Relaxed structures: Pm-3m LaB6(111) on Fm-3m ThP(100)

3 cells of LaB6(111) on 5 of ThP(100), with [10-1] along [001]; the film is strained by −0.2% and −4.0% in the plane and +1.6% along its normal. The learned potential PET-MAD placed the film on the substrate, for up to three pairs of terminations. DFT then relaxed up to 6 Å on each side of the interface, with the rest of the substrate held and the rest of the film rigid, and the same atoms of each slab alone.

The interface (90 B, 15 La, 20 P and 20 Th atoms), relaxed in r2SCAN+rVV10:
145
Lattice="4.1397 4.1397 0 -12.4192 8.2794 0 0 0 35.84" pbc="T T F"
P -4.13 4.136 7.137
P 0.01 4.136 7.137
P -12.409 8.276 7.137
P -8.27 8.276 7.137
P -4.13 8.276 7.137
Th -2.062 2.066 7.342
Th -6.202 6.206 7.342
Th -2.062 6.206 7.342
Th -10.341 10.346 7.342
Th -6.202 10.346 7.342
Th 0.003 0.001 10.13
P -2.067 2.07 10.119
Th -4.137 4.141 10.13
Th 0.003 4.141 10.13
P -6.207 6.209 10.119
P -2.067 6.209 10.119
Th -8.277 8.28 10.13
Th -4.137 8.28 10.13
P -10.347 10.349 10.119
P -6.207 10.349 10.119
Th -2.022 2.076 12.991
P -4.203 4.057 13.033
P 0.032 4.166 13.004
Th -2.146 6.144 12.979
P -8.245 8.293 12.997
Th -10.253 10.413 12.987
Th -6.253 6.161 13.053
P -12.318 8.344 13.07
Th -6.156 10.364 13.069
P -4.177 8.226 13.204
P -2.264 5.933 15.836
Th -8.13 8.469 15.816
P 2.307 2.313 15.861
Th -4.321 3.89 15.882
Th 0.044 4.081 15.871
Th -12.143 8.496 15.94
P -2.036 2.046 15.966
P -6.355 6.045 16.039
Th -4.313 8.032 16.322
P -5.984 10.504 16.318
B -5.517 5.479 17.983
B -6.474 9.21 18.015
B -1.255 2.655 18.079
B -7.036 10.902 18.084
B 0.384 2.309 18.247
B -8.079 9.614 18.314
B -0.079 3.848 18.43
B -5.09 3.881 18.39
B -2.496 8.363 18.39
La -2.479 5.382 18.822
La 2.8 3.785 18.877
La -8.009 6.711 18.853
B -2.504 2.304 19.14
B -5.097 6.705 19.074
B -10.665 7.972 19.148
B -5.53 8.399 19.127
B 1.329 1.359 19.169
B -4.14 2.83 19.172
B 0.351 5.243 19.199
B -3.837 7.927 19.203
B -9.398 9.203 19.197
B -3.158 3.058 20.616
B 1.368 5.516 20.628
B -4.164 6.895 20.587
B -5.83 7.35 20.571
B -9.692 8.237 20.625
B -4.602 8.596 20.623
B -11.375 8.665 20.608
B -0.296 5.992 20.65
B -10.136 9.904 20.655
La -0.251 2.973 21.149
La -7.159 9.894 21.09
La -5.753 4.365 21.154
B 2.691 2.901 21.648
B 3.937 4.147 21.63
B -2.788 4.321 21.626
B -1.556 5.579 21.648
B -8.327 5.686 21.647
B -3.254 6.002 21.636
B -7.083 6.942 21.613
B 2.255 4.596 21.651
B -8.771 7.364 21.651
B -0.888 0.727 23.077
B 2.007 3.629 23.085
B -1.83 4.577 23.067
B -3.51 5.012 23.072
B -7.337 5.957 23.06
B -2.278 6.263 23.076
B -9.022 6.393 23.083
B -7.781 7.638 23.073
B -8.733 11.464 23.071
La 0.694 6.189 23.589
La -4.825 7.569 23.589
La -10.345 8.949 23.589
B -0.505 2.008 24.073
B 0.75 3.243 24.081
B -0.925 3.651 24.079
B -4.77 4.623 24.081
B -6.445 5.031 24.079
B -1.885 7.528 24.073
B -7.405 8.908 24.073
B -6.15 10.143 24.081
B -7.825 10.551 24.079
B 0.481 2.265 25.52
B -1.192 2.698 25.532
B -5.039 3.645 25.52
B 0.047 3.937 25.526
B -5.473 5.317 25.526
B -2.572 8.217 25.532
B -6.419 9.164 25.52
B -8.092 9.597 25.532
B -6.853 10.837 25.526
La 3.001 3.881 25.996
La -2.519 5.261 25.996
La -8.039 6.641 25.996
B -2.47 2.301 26.525
B 0.443 5.214 26.521
B -5.077 6.594 26.521
B 0.013 6.871 26.535
B -3.85 7.821 26.525
B -10.597 7.974 26.521
B -5.507 8.251 26.535
B -9.37 9.201 26.525
B -11.026 9.631 26.535
B -3.162 2.975 28.014
B 1.406 5.479 27.995
B -0.234 5.903 28.01
B -4.114 6.859 27.995
B -5.754 7.283 28.01
B -9.633 8.238 27.995
B -4.542 8.495 28.014
B -11.274 8.663 28.01
B -10.062 9.875 28.014
La -0.208 2.942 28.364
La -5.727 4.322 28.364
La -7.107 9.842 28.364
B 2.792 2.953 28.791
B 3.931 4.089 28.792
B -2.728 4.333 28.791
B 2.386 4.495 28.787
B -1.589 5.468 28.792
B -8.247 5.713 28.791
B -3.134 5.875 28.787
B -7.109 6.848 28.792
B -8.653 7.255 28.787

The strained slab of Pm-3m LaB6(111) alone (90 B and 15 La atoms), relaxed in r2SCAN+rVV10:
105
Lattice="4.1397 4.1397 0 -12.4192 8.2794 0 0 0 24" pbc="T T F"
B 0.384 2.391 6.741
B -5.136 3.771 6.741
B -0.028 3.939 6.745
B -5.547 5.319 6.745
B -6.516 9.291 6.741
B -6.927 10.838 6.745
B -1.166 2.8 6.752
B -2.546 8.32 6.752
B -8.066 9.7 6.752
La 2.97 3.934 7.22
La -2.549 5.314 7.22
La -8.069 6.694 7.22
B 1.347 1.423 7.595
B -2.506 2.368 7.581
B -4.173 2.803 7.595
B 0.402 5.281 7.573
B -5.118 6.66 7.573
B -3.886 7.888 7.581
B -10.637 8.04 7.573
B -5.553 8.323 7.595
B -9.406 9.267 7.581
B -3.196 3.068 9.042
B 1.379 5.526 9.03
B -0.301 5.962 9.042
B -4.141 6.906 9.03
B -5.82 7.341 9.042
B -9.66 8.286 9.03
B -4.576 8.588 9.042
B -11.34 8.721 9.042
B -10.095 9.968 9.042
La -0.236 3 9.604
La -5.755 4.38 9.604
La -7.135 9.9 9.604
B 2.72 2.94 10.059
B 3.968 4.184 10.059
B -2.8 4.32 10.059
B 2.277 4.627 10.07
B -1.552 5.564 10.059
B -8.32 5.7 10.059
B -3.243 6.007 10.07
B -7.072 6.944 10.059
B -8.762 7.387 10.07
B -0.88 0.748 11.499
B 2.017 3.645 11.5
B -1.821 4.583 11.49
B -3.502 5.025 11.5
B -7.34 5.963 11.49
B -2.26 6.267 11.499
B -9.022 6.405 11.5
B -7.779 7.647 11.499
B -8.72 11.483 11.49
La 0.703 6.2 12.013
La -4.816 7.579 12.013
La -10.336 8.959 12.013
B -0.496 2.018 12.497
B 0.759 3.253 12.505
B -0.916 3.661 12.503
B -4.761 4.633 12.505
B -6.436 5.041 12.503
B -1.876 7.538 12.497
B -7.396 8.918 12.497
B -6.141 10.153 12.505
B -7.816 10.561 12.503
B 0.49 2.275 13.944
B -5.03 3.655 13.944
B -6.41 9.174 13.944
B -1.183 2.708 13.956
B 0.056 3.947 13.95
B -5.464 5.327 13.95
B -2.563 8.227 13.956
B -8.083 9.607 13.956
B -6.844 10.847 13.95
La 3.01 3.892 14.42
La -2.51 5.271 14.42
La -8.03 6.651 14.42
B -2.461 2.311 14.949
B 0.452 5.224 14.945
B -5.068 6.604 14.945
B -3.841 7.831 14.949
B -10.588 7.984 14.945
B -9.361 9.211 14.949
B 0.022 6.881 14.959
B -5.498 8.261 14.959
B -11.017 9.641 14.959
B -3.153 2.986 16.438
B 1.415 5.489 16.419
B -0.225 5.913 16.434
B -4.105 6.869 16.419
B -5.745 7.293 16.434
B -9.624 8.248 16.419
B -4.533 8.505 16.438
B -11.265 8.673 16.434
B -10.053 9.885 16.438
La -0.198 2.952 16.788
La -5.718 4.332 16.788
La -7.098 9.852 16.788
B 2.801 2.963 17.215
B 3.94 4.099 17.216
B -2.719 4.343 17.215
B 2.395 4.505 17.211
B -1.58 5.479 17.216
B -8.238 5.723 17.215
B -3.125 5.885 17.211
B -7.1 6.859 17.216
B -8.644 7.265 17.211
